Relaxed structures: amorphous SiO2/HfO2 with an oxide layer of 75% Lu and 25% Y

Each slab has the added oxide between SiO2 below and HfO2 above. Learned potentials melted, quenched and relaxed it. DFT then relaxed only its middle, for up to 12 steps.

A slab (Hf24Lu6O108Si24Y2), relaxed in r2SCAN:
164
Lattice="10.5 0 0 0 10.5 0 0 0 29" pbc="T T F"
O 6.974 1.133 5.14
O 4.211 0.313 5.321
O 9.504 0.503 5.33
O 8.792 3.213 5.33
O 1.548 0.157 5.364
Si 8.408 1.641 5.729
O 10.424 8.464 5.858
Si 5.689 0.572 5.991
Si 2.854 0.858 6.036
O 9.564 5.928 5.978
Si 0.152 10.073 6.024
O 3.076 2.492 6.111
Si 8.686 4.574 6.275
O 7.142 5.053 6.257
O 6.045 9.573 6.485
Si 9.586 7.378 6.755
O 4.683 4.481 6.874
O 8.088 7.968 6.854
O 5.433 1.809 7.027
Si 4.251 2.934 7.173
Si 5.97 5.375 7.32
O 8.391 1.663 7.363
O 5.741 6.997 7.399
Si 6.633 8.383 7.398
O 2.651 0.529 7.647
O 0.504 2.255 7.702
O 0.215 10.229 7.659
O 9.149 4.119 7.769
Si 9.465 2.589 8.165
Si 1.196 0.878 8.28
O 10.138 7.206 8.289
O 3.826 2.789 8.713
O 6.43 4.784 8.756
O 6.766 9.087 8.84
Si 0.392 7.733 9.649
O 9.358 2.213 9.729
O 2.383 4.754 9.829
O 1.881 8.359 9.751
O 1.172 1.103 9.888
Si 3.396 3.5 10.064
O 4.768 0.028 10.206
O 9.849 8.897 10.158
Si 6.131 9.715 10.207
Si 6.223 4.638 10.353
O 0.397 6.392 10.614
Si 0.164 2.156 10.712
O 4.748 4.126 10.725
O 0.363 3.728 11.04
Si 1.266 5.08 10.986
O 7.524 10.166 10.982
O 6.205 6.048 11.072
O 5.561 8.453 11.15
Lu 3.17 9.295 11.126
O 2.88 2.565 11.23
O 7.277 3.763 11.205
Si 8.764 9.132 11.301
O 8.107 7.678 11.608
Si 6.554 7.358 11.854
O 10.358 1.458 12.133
O 1.985 5.272 12.441
O 1.717 10.039 12.444
O 9.558 9.559 12.623
Si 7.082 3.427 12.783
Si 0.296 0.066 12.867
O 5.707 2.594 13.033
Lu 3.638 3.344 12.987
O 3.643 7.984 13.098
O 6.248 7.488 13.444
O 8.183 2.475 13.526
O 7.062 4.793 13.709
O 1.673 2.451 13.88
Si 4.96 8.263 14.012
Lu 2.388 6.485 14.142
O 5.173 9.858 14.356
O 0.107 0.351 14.493
O 3.816 4.941 14.493
Lu 9.915 2.59 14.734
Y 6.47 1.431 14.836
Si 2.38 1.587 15.045
O 3.9 2.221 15.025
Si 7.215 4.598 15.349
O 2.531 0.014 15.398
O 4.638 7.753 15.56
O 1.639 8.011 15.63
O 9.188 8.215 15.592
O 8.828 4.539 15.687
O 6.29 3.36 15.795
Hf 0.192 9.313 15.948
O 1.638 5.279 15.974
O 8.635 1.462 16.065
Hf 3.181 4.077 16.148
Hf 4.158 9.728 16.237
O 1.71 2.325 16.349
O 6.739 5.909 16.266
O 5.714 0.43 16.709
Lu 8.727 6.72 16.974
O 3.815 5.519 17.47
Hf 5.44 6.776 17.611
Y 1.946 6.87 17.594
O 0.244 0.139 17.662
O 0.015 7.986 17.844
O 3.852 8.288 17.814
O 7.084 7.958 17.87
O 3.47 0.329 17.977
Hf 8.927 1.563 17.991
O 3.627 2.876 17.965
O 0.034 2.766 18.112
O 7.103 2.481 18.203
Hf 5.249 1.592 18.335
Hf 1.789 1.577 18.365
O 8.845 5.142 18.863
O 1.583 5.279 19.085
O 5.8 5.391 19.053
O 8.602 10.42 19.088
Hf 0.054 9.245 19.42
O 5.505 0.025 19.531
Hf 7.199 4.021 19.54
Hf 0.028 4.159 19.548
Lu 3.631 4.39 19.498
Hf 7.104 9.082 19.553
Hf 3.553 9.385 19.56
O 1.728 0.057 19.742
O 1.907 8.063 19.854
O 1.834 2.822 19.986
O 8.868 2.786 20.049
O 5.348 2.895 20.01
O 5.284 8.018 19.982
O 8.869 8.099 20.064
O 0.1 3.983 21.647
O 3.592 3.983 21.644
O 7.103 3.981 21.647
O 0.098 9.232 21.64
O 3.596 9.231 21.639
O 7.104 9.231 21.641
O 0.096 1.455 21.841
O 3.594 1.454 21.839
O 7.1 1.453 21.836
O 0.095 6.702 21.84
O 3.598 6.703 21.84
O 7.096 6.701 21.835
Hf 1.846 2.57 22.131
Hf 5.347 2.568 22.123
Hf 8.848 2.572 22.128
Hf 1.846 7.817 22.121
Hf 5.348 7.818 22.124
Hf 8.847 7.819 22.122
Hf 0.096 5.232 23.233
Hf 3.595 5.231 23.231
Hf 7.096 5.234 23.23
Hf 0.096 10.479 23.227
Hf 3.595 10.479 23.226
Hf 7.099 10.482 23.226
O 5.347 1.127 23.649
O 1.848 3.936 23.607
O 5.343 3.936 23.595
O 8.851 3.937 23.605
O 1.849 9.182 23.596
O 5.348 9.186 23.595
O 8.85 9.185 23.597
O 1.845 1.125 23.657
O 8.846 1.129 23.655
O 1.845 6.379 23.654
O 5.348 6.379 23.657
O 8.843 6.38 23.654

A slab (Hf24Lu6O108Si24Y2), relaxed in r2SCAN:
164
Lattice="10.5 0 0 0 10.5 0 0 0 29" pbc="T T F"
O 3.003 5.303 5.159
O 2.218 7.992 5.193
O 0.328 6.162 5.392
O 0.389 10.054 5.429
O 3.007 0.001 5.722
O 3.948 2.685 5.713
Si 1.937 6.441 5.697
O 8.006 0.011 5.851
O 5.602 4.932 5.939
O 9.13 8.247 5.918
Si 4.059 4.326 6.005
Si 1.809 9.397 5.955
O 8.254 5.712 6.157
Si 9.46 9.825 6.213
Si 9.542 6.713 6.27
Si 3.913 1.186 6.432
O 5.473 0.71 6.588
Si 6.841 5.403 6.937
Si 6.946 0.243 7.094
O 2.064 6.485 7.323
O 3.537 4.511 7.486
O 1.465 8.93 7.518
O 9.767 10.467 7.703
O 6.519 6.773 7.76
O 10.076 6.903 7.797
O 3.166 1.264 7.877
O 7.665 1.368 8.045
O 7.048 4.171 7.992
O 6.835 9.361 7.964
Si 1.074 7.456 8.158
Si 9.141 1.09 8.72
Si 6.793 7.977 8.819
O 10.055 2.446 8.955
Si 3.13 4.301 9.017
Si 3.386 1.486 9.427
O 1.573 3.982 9.372
O 3.937 3 9.618
Si 7.261 4.124 9.624
O 8.202 7.773 9.569
O 0.989 7.517 9.748
Si 0.794 2.665 9.935
O 5.574 8.122 9.881
O 1.862 1.392 9.954
O 3.575 5.504 9.989
O 4.451 0.545 10.205
O 9.17 0.474 10.191
O 7.006 2.69 10.281
O 8.642 4.76 10.257
O 6.103 5.029 10.426
O 3.035 8.253 10.568
Si 4.505 8.101 11.089
Si 8.64 8.057 11.094
Si 4.694 5.352 11.159
Si 1.458 8.221 11.199
O 10.125 8.623 11.417
O 0.501 2.606 11.534
O 7.623 9.238 11.572
Lu 10.34 0.344 11.825
Si 4.694 0.38 11.793
Si 8.743 5.188 11.856
O 4.774 6.75 11.949
O 1.684 9.757 11.949
O 8.286 6.751 11.974
Lu 6.298 3.022 12.144
O 4.39 4.133 12.194
O 4.672 9.32 12.206
O 6.221 0.767 12.37
O 10.268 5.182 12.402
O 1.542 7.102 12.403
O 3.761 1.356 12.646
Lu 2.276 3.353 12.702
O 7.795 4.241 12.754
Si 7.237 10.042 12.883
O 8.526 0.483 13.371
Si 0.752 6.068 13.384
O 1.785 4.951 13.954
Y 2.458 10.48 13.961
O 6.869 9.106 14.077
O 1.737 2.038 14.163
O 0.205 10.099 14.171
O 10.46 6.835 14.588
Si 9.374 0.327 14.792
O 2.539 8.442 15.066
O 9.537 1.761 15.435
Lu 0.493 8.487 15.693
Lu 7.127 8.276 15.949
O 5.541 6.789 16.04
O 8.947 9.742 15.954
Lu 0.908 2.312 16.051
O 1.895 0.353 16.226
Hf 4.035 8.047 16.256
O 5.39 9.536 16.258
O 0.391 3.944 17.676
O 7.687 6.671 17.741
O 3.602 4.036 17.764
O 7.487 4.042 17.794
Y 5.592 5.253 17.803
O 3.458 6.692 17.763
O 0.319 9.204 17.825
O 7.274 1.197 17.944
O 0.329 6.507 17.881
O 3.632 9.196 17.921
O 7.325 9.223 17.934
O 3.847 1.223 18.015
O 0.235 1.277 17.982
Hf 2.041 0.012 18.221
Hf 9.1 5.195 18.239
Hf 9.012 10.447 18.228
Hf 5.54 10.467 18.19
Hf 2.018 5.175 18.292
Hf 7.281 2.643 19.383
Hf 3.84 2.662 19.419
Hf 7.3 7.813 19.434
Hf 0.304 7.865 19.444
Hf 0.294 2.609 19.51
O 5.555 3.716 19.491
Hf 3.745 7.854 19.504
O 5.502 9.003 19.605
O 2.005 3.774 19.738
O 9.117 3.768 19.686
O 5.555 6.502 19.728
O 1.998 8.986 19.737
O 9.073 8.995 19.666
O 2.01 1.248 19.891
O 5.572 1.231 19.917
O 9.043 1.208 19.886
O 2.061 6.437 19.913
O 9.053 6.434 19.895
O 0.292 2.358 21.573
O 3.794 2.355 21.576
O 7.291 2.356 21.573
O 0.301 7.604 21.557
O 3.795 7.603 21.56
O 7.298 7.607 21.559
O 0.296 5.076 21.757
O 3.798 5.074 21.759
O 7.296 5.077 21.752
O 0.298 10.33 21.761
O 3.796 10.328 21.764
O 7.295 10.33 21.767
Hf 2.048 6.191 22.04
Hf 5.547 6.193 22.038
Hf 9.047 6.194 22.038
Hf 2.046 0.944 22.055
Hf 5.545 0.945 22.06
Hf 9.047 0.945 22.056
Hf 0.298 8.853 23.145
Hf 3.796 8.852 23.148
Hf 7.297 8.854 23.149
Hf 0.294 3.61 23.155
Hf 3.797 3.609 23.158
Hf 7.296 3.612 23.153
O 2.042 2.311 23.53
O 5.547 2.314 23.533
O 9.044 2.316 23.529
O 2.046 7.555 23.515
O 5.55 7.56 23.511
O 9.049 7.561 23.511
O 2.046 4.753 23.573
O 5.548 4.758 23.573
O 9.043 4.759 23.572
O 2.046 9.997 23.577
O 5.543 10.001 23.582
O 9.049 10.002 23.578

A slab (Hf24Lu6O108Si24Y2), relaxed in r2SCAN:
164
Lattice="10.5 0 0 0 10.5 0 0 0 29" pbc="T T F"
O 7.656 1.917 5.347
O 2.867 2.865 5.312
O 5.545 3.432 5.278
O 0.218 3.483 5.274
O 0.972 0.906 5.41
O 0.403 8.743 5.467
O 8.999 10.304 5.467
O 10.279 6.094 5.584
O 8.203 4.44 5.683
Si 1.363 2.436 5.801
Si 7.058 3.302 5.895
Si 9.795 4.607 6.034
O 2.228 7.192 5.997
Si 0.024 10.211 5.988
Si 7.805 0.562 6.212
Si 4.264 2.882 6.158
Si 0.621 7.326 6.207
O 6.435 10.212 6.208
O 4.045 9.175 6.457
O 4.459 1.349 6.687
Si 3.308 7.849 7.006
Si 5.028 10.358 6.99
O 4.31 6.599 7.295
O 1.403 2.57 7.422
O 4.238 3.925 7.415
O 6.815 3.069 7.466
O 10.083 4.404 7.646
O 0.079 10.281 7.626
O 8.265 0.832 7.757
O 2.075 5.135 7.827
O 0.199 7.421 7.792
Si 3.682 5.298 8.049
Si 1.043 3.939 8.222
O 2.537 8.238 8.394
O 5.268 10.115 8.569
Si 9.358 0.05 8.678
Si 6.904 3.728 8.971
O 6.822 5.345 9.088
O 8.274 9.458 9.185
O 6.386 7.835 9.313
Si 10.414 7.189 9.361
Si 6.596 9.441 9.415
O 5.64 3.085 9.741
O 0.872 3.351 9.736
O 3.601 5.372 9.697
O 8.902 6.824 9.742
O 10.058 0.924 9.826
O 8.233 3.358 9.878
Si 2.186 8.64 9.909
O 0.891 6.015 9.963
Si 7.279 6.649 10.002
O 0.547 8.563 10.041
O 2.836 10.056 10.277
Si 0.38 2.06 10.588
Si 2.384 5.934 10.665
O 2.811 7.503 10.9
O 6.427 10.05 10.863
O 4.37 1.496 11.308
Si 5.405 2.753 11.303
O 1.663 1.541 11.402
Si 2.999 0.639 11.468
Si 8.301 3.218 11.508
O 6.987 6.669 11.594
O 9.831 2.554 11.765
O 6.919 2.461 11.925
O 2.122 5.069 12.016
O 4.712 3.935 12.13
O 8.581 4.485 12.462
Y 5.464 9.452 12.553
O 3.268 10.396 12.869
Lu 0.224 4.279 13.238
Hf 3.435 4.408 13.583
Y 7.852 6.251 13.585
O 2.668 7.45 13.587
O 10.097 6.306 13.719
O 7.676 8.655 13.943
O 5.757 0.43 14.02
O 2.03 2.943 13.972
Lu 3.696 1.274 14.583
O 4.53 5.824 14.643
O 5.085 8.306 14.563
Hf 1.072 7.172 14.739
Si 3.833 7.293 14.723
O 4.491 3.234 14.806
O 10.402 8.852 14.804
O 1.795 5.223 14.951
Si 8.819 8.889 15.107
O 10.107 3.725 15.214
O 7.447 4.818 15.43
Hf 6.152 9.755 15.579
O 8.232 10.244 15.885
O 2.884 7.564 16.025
Hf 1.451 3.436 16.1
O 8.456 7.622 16.088
O 4.435 0.057 16.175
Lu 5.506 4.352 16.28
O 2.525 1.782 16.381
Hf 8.836 4.265 16.749
O 0.081 2.469 17.395
O 10.35 5.906 17.398
O 5.191 2.538 17.49
O 7.974 2.704 17.524
O 5.897 9.005 17.477
Lu 9.241 0.747 17.602
O 5.078 6.048 17.585
O 10.159 9.179 17.776
Hf 3.806 1.097 17.882
O 1.922 4.308 17.939
Lu 3.93 7.94 17.88
Hf 9.052 7.386 18.009
O 7.892 5.519 18.131
O 2.744 9.826 18.337
O 7.771 0.427 19.027
O 2.232 7.385 19.003
Lu 6.515 2.359 19.136
Hf 1.083 5.757 19.065
O 2.818 2.091 19.218
Hf 0.995 2.521 19.241
Hf 6.248 6.023 19.219
Hf 1.094 9.202 19.213
O 7.634 7.778 19.324
Hf 6.5 9.46 19.325
O 5.15 0.582 19.574
O 0.143 0.65 19.56
O 5.564 4.227 19.745
O 10.336 7.473 19.695
O 10.455 4.19 19.791
O 5.093 7.727 19.754
O 1.121 2.4 21.381
O 6.37 2.399 21.379
O 1.123 5.901 21.382
O 6.373 5.902 21.382
O 1.122 9.4 21.381
O 6.373 9.4 21.382
O 3.844 2.398 21.576
O 9.094 2.398 21.575
O 3.843 5.896 21.576
O 9.095 5.897 21.577
O 3.844 9.396 21.577
O 9.094 9.397 21.577
Hf 4.957 0.647 21.864
Hf 10.208 0.647 21.864
Hf 4.958 4.147 21.864
Hf 10.209 4.147 21.865
Hf 4.959 7.647 21.866
Hf 10.208 7.648 21.865
Hf 2.372 2.396 22.965
Hf 7.621 2.396 22.965
Hf 2.372 5.896 22.967
Hf 7.623 5.896 22.966
Hf 2.372 9.394 22.966
Hf 7.622 9.395 22.965
O 1.076 0.649 23.338
O 6.325 0.651 23.337
O 1.076 4.149 23.339
O 6.326 4.15 23.337
O 6.325 7.65 23.34
O 1.075 7.651 23.341
O 3.517 0.645 23.387
O 8.768 0.645 23.387
O 3.518 4.146 23.39
O 8.768 4.146 23.389
O 3.517 7.643 23.389
O 8.767 7.645 23.389

A slab (Hf24Lu6O108Si24Y2), relaxed in r2SCAN:
164
Lattice="10.5 0 0 0 10.5 0 0 0 28" pbc="T T F"
O 1.528 5.65 5.029
O 10.086 7.745 5.128
O 2.357 2.89 5.231
O 7.409 8.107 5.217
O 4.692 8.739 5.17
O 2.846 0.21 5.278
O 0.362 1.265 5.304
O 2.122 8.178 5.649
O 3.949 4.829 5.654
Si 0.961 7.053 5.711
O 8.904 10.155 5.698
Si 1.901 1.433 5.792
Si 2.369 4.428 5.784
Si 8.849 8.543 5.85
O 8.444 2.309 5.93
O 6.804 4.389 5.943
Si 3.306 9.261 5.876
Si 5.981 8.136 5.98
Si 9.491 1.085 6.15
Si 5.364 5.053 6.424
O 5.612 6.641 6.464
Si 8.04 3.655 6.753
O 9.398 4.539 7.005
O 1.598 4.3 7.24
O 0.579 6.617 7.228
O 6.166 9.104 7.288
O 1.927 1.31 7.425
O 8.875 8.168 7.424
O 3.611 9.394 7.476
O 9.86 1.13 7.737
Si 0.256 5.11 7.743
O 5.057 4.369 7.855
O 7.438 3.297 8.23
Si 4.966 9.235 8.367
Si 0.757 1.27 8.542
Si 6.096 3.803 8.944
Si 9.246 8.455 9.01
O 0.312 8.736 9.148
O 4.93 0.106 9.182
O 0.473 2.658 9.286
O 0.037 5.161 9.31
O 4.981 8.027 9.439
O 5.516 2.538 9.701
O 8.3 9.664 9.712
O 1.259 0.318 9.751
O 6.287 4.938 10.082
O 8.956 7.248 10.122
Si 0.531 3.932 10.246
Si 5.257 1.123 10.334
O 2.503 8.203 10.281
Si 1.278 9.328 10.469
Si 3.993 7.81 10.71
O 1.999 4.17 10.765
Si 8.021 0.036 11.043
O 8.912 1.372 11.053
O 4.073 6.198 11.07
O 6.462 0.483 11.203
O 3.993 1.389 11.354
O 9.825 3.792 11.396
Si 5.383 5.246 11.374
Si 9.812 7.29 11.512
O 0.046 8.776 11.6
O 0.376 6.224 11.94
O 2.042 9.989 11.941
O 4.728 3.903 11.991
O 4.559 8.527 12.065
Si 9.365 2.456 12.177
Si 3.856 2.641 12.442
Lu 2.137 5.271 12.518
O 6.312 5.896 12.502
O 8.387 9.858 12.506
O 8.674 7.258 12.8
O 0.128 1.889 12.997
O 2.464 3.069 13.047
Lu 3.761 10.286 13.11
O 8.164 2.795 13.25
Y 0.489 10.297 13.406
Si 8.409 8.661 13.613
O 4.576 1.828 13.667
Y 7.929 5.026 13.842
O 3.607 6.129 13.933
Lu 5.285 7.342 13.857
O 7.042 8.728 14.43
O 1.273 4.915 14.526
O 9.659 8.884 14.614
O 2.277 0.131 14.669
Lu 1.181 2.803 14.816
O 4.623 9.267 14.904
O 6.571 6.182 15.149
O 6.54 1.052 15.204
O 9.436 3.905 15.213
O 9.93 1.059 15.325
Hf 8.295 2.159 15.403
O 6.597 3.688 15.364
Hf 4.959 2.462 15.529
O 3.35 3.626 15.696
Hf 2.684 5.713 15.668
O 2.349 7.801 15.706
Hf 6.314 9.706 16.133
Hf 3.012 9.454 16.362
Lu 9.699 9.68 16.623
O 4.393 0.948 16.824
Hf 6.298 5.183 16.836
O 4.463 6.075 16.949
O 7.998 0.475 17.014
O 1.179 5.875 17.117
O 0.928 2.869 17.22
Lu 10.013 4.561 17.186
O 8.211 5.772 17.166
O 7.677 8.521 17.156
O 1.239 10.402 17.154
O 4.944 8.902 17.423
O 8.391 3.049 17.469
O 5.446 3.348 17.688
O 10.045 8.305 18.262
O 2.67 8.452 18.328
Hf 1.129 1.373 18.404
Hf 8.296 7.199 18.531
Hf 8.085 1.577 18.63
Hf 4.677 1.816 18.611
Hf 1.18 7.141 18.632
Hf 4.394 7.288 18.575
O 6.321 6.341 18.926
O 6.284 0.804 19.138
O 9.834 0.772 19.103
O 2.917 1.011 19.154
O 9.89 5.885 19.157
O 2.893 6.043 19.221
O 1.105 2.006 20.769
O 4.606 2.004 20.771
O 8.108 2.007 20.77
O 1.108 7.254 20.768
O 4.606 7.255 20.766
O 8.106 7.257 20.768
O 1.11 4.728 20.965
O 4.608 4.728 20.965
O 8.108 4.729 20.964
O 1.113 9.979 20.966
O 4.609 9.978 20.966
O 8.108 9.98 20.965
Hf 2.861 0.593 21.256
Hf 6.359 0.593 21.255
Hf 9.86 0.593 21.253
Hf 2.859 5.843 21.252
Hf 6.358 5.843 21.252
Hf 9.859 5.843 21.251
Hf 1.109 3.256 22.353
Hf 4.609 3.258 22.355
Hf 8.109 3.258 22.353
Hf 1.11 8.506 22.352
Hf 4.608 8.505 22.353
Hf 8.107 8.507 22.352
O 2.857 1.965 22.725
O 6.358 1.964 22.725
O 9.859 1.961 22.725
O 2.861 7.214 22.722
O 6.357 7.213 22.723
O 9.857 7.211 22.723
O 2.859 4.406 22.782
O 6.359 4.405 22.779
O 9.859 4.402 22.776
O 2.859 9.655 22.784
O 6.358 9.654 22.781
O 9.859 9.651 22.776

A slab (Hf24Lu6O108Si24Y2), relaxed in r2SCAN:
164
Lattice="10.5 0 0 0 10.5 0 0 0 29" pbc="T T F"
O 2.196 9.582 5.232
O 3.457 1.497 5.372
O 4.907 9.695 5.391
O 2.229 6.995 5.517
O 3.56 4.339 5.615
O 10.252 8.343 5.748
Si 3.481 10.419 5.803
Si 1.383 8.343 5.951
O 7.583 8.795 6.002
Si 3.714 2.834 6.301
Si 2.72 5.62 6.281
O 10.402 2.577 6.512
Si 6.082 9.27 6.467
O 9.355 0.16 6.588
O 1.267 4.969 6.602
Si 9.071 9.065 6.659
O 5.261 2.635 6.822
O 6.335 0.138 7.283
Si 0.986 3.529 7.276
O 5.471 8.047 7.331
Si 9.438 1.567 7.368
O 2.467 2.821 7.398
O 3.37 10.364 7.443
O 7.912 2.169 7.521
O 3.667 6.087 7.528
Si 6.341 1.71 7.638
O 1.453 8.596 7.557
O 9.073 8.654 8.247
Si 4.519 7.212 8.34
Si 2.511 9.425 8.461
O 0.241 3.894 8.649
O 10.253 1.353 8.762
O 9.43 6.233 8.988
O 3.45 8.221 9.051
O 5.834 1.587 9.226
Si 0.112 5.267 9.506
O 5.473 6.598 9.494
Si 9.193 7.809 9.559
O 1.748 10.304 9.55
O 1.565 6.016 9.777
Si 0.185 0.067 9.932
O 10.177 8.944 10.247
O 3.532 2.088 10.374
O 7.85 7.612 10.422
Si 4.996 1.361 10.639
Si 6.424 6.906 10.789
O 3.624 4.776 10.943
O 9.998 5.012 11.016
O 4.538 10.25 11.026
O 1.394 3.342 11.109
Si 2.621 6.1 11.056
Si 2.995 3.252 11.312
O 10.488 0.637 11.424
O 3.163 7.576 11.463
O 6.72 5.598 11.666
O 5.692 8.02 11.723
O 5.632 2.209 11.833
Si 4.281 8.848 11.87
Si 0.644 4.414 12.042
O 1.681 5.664 12.336
O 3.146 3.159 12.929
Lu 8.587 5.563 12.882
Si 0.013 10.374 12.916
Lu 5.499 4.077 13.009
O 9.15 9.449 13.139
O 10.265 4.005 13.24
O 1.231 9.392 13.218
O 4.048 8.916 13.458
O 10.269 7 13.632
O 7.46 4.055 13.766
O 4.44 5.861 13.844
O 7.835 7.313 13.861
O 10.33 1.056 14.018
Lu 1.93 7.468 13.973
Si 9.218 8.138 14.118
Y 5.757 7.55 14.323
O 3.029 1.028 14.519
Si 3.171 2.58 14.51
Lu 9.027 2.805 14.491
O 4.578 3.274 14.954
O 1.878 5.643 15.366
O 1.977 3.131 15.555
O 9.925 4.274 15.726
O 9.443 8.592 15.668
Y 3.761 9.963 15.746
O 2.417 8.271 15.843
Lu 4.063 5.221 15.917
O 5.622 8.973 15.913
Si 0.979 4.456 15.976
Lu 10.273 0.157 16.095
O 8.836 1.698 16.166
O 5.827 6.38 16.2
O 3.858 1.27 17.62
O 1.114 4.275 17.621
O 3.713 6.509 17.696
O 0.425 6.787 17.745
Hf 5.521 7.778 17.651
O 0.782 9.37 17.684
O 0.402 1.626 17.798
O 3.972 3.858 17.785
Hf 9.36 8.116 17.843
O 3.873 9.094 17.838
O 9.077 10.215 17.81
O 7.047 1.132 17.936
O 7.259 3.661 17.898
Hf 2.153 7.827 18.035
O 7.383 8.39 18.015
Hf 8.803 2.226 18.099
Hf 2.229 2.516 18.178
Hf 5.543 2.421 18.32
O 8.926 6.296 19.017
O 5.777 6.216 19.138
Hf 0.338 5.316 19.254
Hf 7.433 10.143 19.286
Hf 0.28 0.021 19.36
Hf 7.398 5.049 19.364
Hf 3.883 5.218 19.356
Hf 3.868 10.373 19.404
O 2.13 1.042 19.561
O 9.293 3.803 19.613
O 2.112 6.289 19.587
O 5.619 9.029 19.727
O 5.438 1.105 19.771
O 9.031 1.101 19.787
O 2.244 3.717 19.795
O 9.323 8.909 19.807
O 2.168 8.977 19.797
O 5.581 3.776 19.855
O 0.409 10.13 21.437
O 3.906 10.129 21.436
O 7.408 10.129 21.438
O 0.409 4.881 21.454
O 3.908 4.88 21.456
O 7.411 4.882 21.455
O 0.411 2.358 21.645
O 3.913 2.356 21.645
O 7.412 2.358 21.646
O 0.409 7.603 21.637
O 3.911 7.604 21.639
O 7.41 7.603 21.638
Hf 2.162 3.472 21.941
Hf 5.662 3.472 21.942
Hf 9.161 3.474 21.941
Hf 2.16 8.721 21.921
Hf 5.661 8.72 21.921
Hf 9.161 8.719 21.921
Hf 0.411 0.883 23.024
Hf 3.911 0.882 23.024
Hf 7.412 0.883 23.025
Hf 0.41 6.139 23.034
Hf 3.91 6.141 23.035
Hf 7.41 6.14 23.035
O 2.158 4.848 23.41
O 5.66 4.848 23.409
O 9.159 4.848 23.41
O 2.162 10.095 23.389
O 5.659 10.095 23.388
O 9.163 10.093 23.389
O 2.162 2.034 23.461
O 5.663 2.033 23.463
O 9.161 2.032 23.463
O 2.159 7.289 23.454
O 5.66 7.29 23.456
O 9.16 7.289 23.456

A slab (Hf24Lu6O108Si24Y2), relaxed in r2SCAN:
164
Lattice="10.5 0 0 0 10.5 0 0 0 29" pbc="T T F"
O 2.8 1.732 5.116
O 3.78 4.45 5.209
O 2.109 9.531 5.349
O 5.702 6.305 5.464
O 2.849 6.98 5.541
Si 3.501 2.99 5.898
Si 4.111 5.93 5.86
O 8.087 7.658 5.935
Si 2.239 0.499 6.047
O 0.204 7.961 6.247
Si 1.842 8.138 6.19
O 8.111 5.045 6.337
Si 7.133 6.383 6.337
O 4.866 2.257 6.388
O 0.777 1.049 6.474
O 9.102 10.183 6.452
Si 9.228 8.556 6.704
O 8.94 2.442 6.761
Si 9.775 1.052 7.061
O 2.535 3.349 7.163
O 3.264 0.193 7.328
Si 8.142 3.76 7.362
O 4.159 5.885 7.484
O 6.579 3.515 7.64
O 2.259 8.384 7.759
Si 5.511 2.351 7.863
O 6.653 6.576 7.879
O 4.837 8.443 7.893
Si 3.508 9.333 8.222
Si 5.133 6.892 8.327
O 8.918 8.432 8.295
O 6.283 1.079 8.508
O 9.939 0.973 8.681
Si 2.794 3.078 8.732
O 4.367 2.756 8.932
O 8.663 4.085 8.873
O 1.934 1.733 9.132
Si 0.656 0.918 9.723
O 2.449 4.334 9.667
Si 9.351 9.184 9.704
O 3.25 9.598 9.785
O 0.471 9.716 9.786
O 5.075 6.707 9.92
O 8.039 10.107 9.857
Si 6.723 0.495 9.99
Si 7.975 4.617 10.234
O 7.763 6.244 10.377
O 6.367 4.365 10.613
O 5.549 10.126 10.681
Si 6.177 6.035 10.911
O 0.274 1.569 11.101
O 7.121 1.619 11.106
O 9.424 8.436 11.179
Si 4.02 9.973 11.215
Si 2.31 4.617 11.278
O 0.689 4.827 11.44
O 8.761 4.009 11.509
O 2.938 6.023 11.737
Lu 1.83 7.941 11.708
O 3.366 0.804 11.854
O 2.797 3.378 12.181
O 3.641 8.747 12.169
Si 10.083 4.262 12.438
O 6.008 6.262 12.459
Si 9.56 9.243 12.637
Si 7.449 1.244 12.674
O 0.603 9.757 12.728
Lu 1.38 1.352 12.818
O 8.48 10.461 12.828
Lu 4.33 2.273 13.241
O 6.031 0.846 13.387
O 0.051 3.073 13.428
O 9.466 5.481 13.383
O 7.944 2.541 13.48
Lu 7.092 4.682 13.47
O 1.223 6.979 13.467
O 9.307 8.091 13.75
O 5.199 3.945 14.14
Si 10.25 6.79 14.127
Y 3.332 5.933 14.334
O 2.77 1.778 14.573
Lu 9.242 2.902 15.297
O 2.367 4.287 15.282
Y 6.392 0.229 15.534
O 7.627 4.291 15.46
O 5.326 6.101 15.46
O 10.353 6.451 15.642
Si 2.237 2.769 15.792
O 5.087 9.108 15.792
O 8.332 1.196 16.11
O 0.713 2.255 16.182
O 2.913 7.108 16.216
Hf 5.686 4.248 16.267
O 5.461 2.083 16.39
Hf 4.829 7.53 16.816
O 2.926 2.45 17.248
Lu 1.06 6.696 17.355
O 4.164 4.78 17.572
O 6.805 7.686 17.72
O 6.853 4.989 17.828
O 9.79 7.824 17.831
O 6.528 10.42 17.829
O 10.037 5.199 17.916
O 10.23 10.466 17.925
O 3.098 0.171 18.07
Hf 8.405 1.043 18.128
Hf 4.863 1.316 18.228
Hf 1.279 1.359 18.196
Hf 8.344 6.483 18.298
O 9.779 2.428 18.551
O 6.948 2.287 18.767
O 4.591 8.154 18.831
O 1.523 8.123 19.041
Hf 3.26 4.254 19.29
Hf 6.566 9.002 19.35
O 1.601 2.884 19.432
Hf 10.145 9.062 19.383
O 4.633 2.775 19.524
Hf 6.455 4.037 19.537
Hf 10.375 4.088 19.488
Hf 3.068 9.278 19.507
O 1.52 5.36 19.81
O 8.274 7.825 19.819
O 8.35 10.367 19.826
O 1.318 0.062 19.949
O 8.375 5.025 19.927
O 4.968 10.466 19.931
O 4.896 5.296 20.021
O 3.147 4.071 21.583
O 6.647 4.07 21.585
O 10.147 4.072 21.587
O 3.148 9.32 21.584
O 6.647 9.321 21.585
O 10.146 9.322 21.583
O 3.148 1.347 21.78
O 6.648 1.348 21.781
O 10.147 1.348 21.781
O 3.148 6.598 21.781
O 6.649 6.597 21.781
O 10.149 6.6 21.777
Hf 1.396 0.235 22.066
Hf 4.898 0.235 22.068
Hf 8.396 0.236 22.068
Hf 1.397 5.486 22.069
Hf 4.897 5.485 22.069
Hf 8.398 5.485 22.069
Hf 3.148 2.821 23.167
Hf 6.647 2.822 23.169
Hf 10.148 2.821 23.169
Hf 3.148 8.071 23.168
Hf 6.649 8.07 23.168
Hf 10.148 8.07 23.167
O 1.401 4.116 23.541
O 4.893 4.116 23.542
O 8.394 4.117 23.543
O 1.396 9.366 23.539
O 4.897 9.365 23.541
O 8.396 9.366 23.541
O 1.397 1.675 23.591
O 4.897 1.675 23.593
O 8.398 1.677 23.593
O 1.396 6.925 23.593
O 4.898 6.925 23.593
O 8.4 6.925 23.593
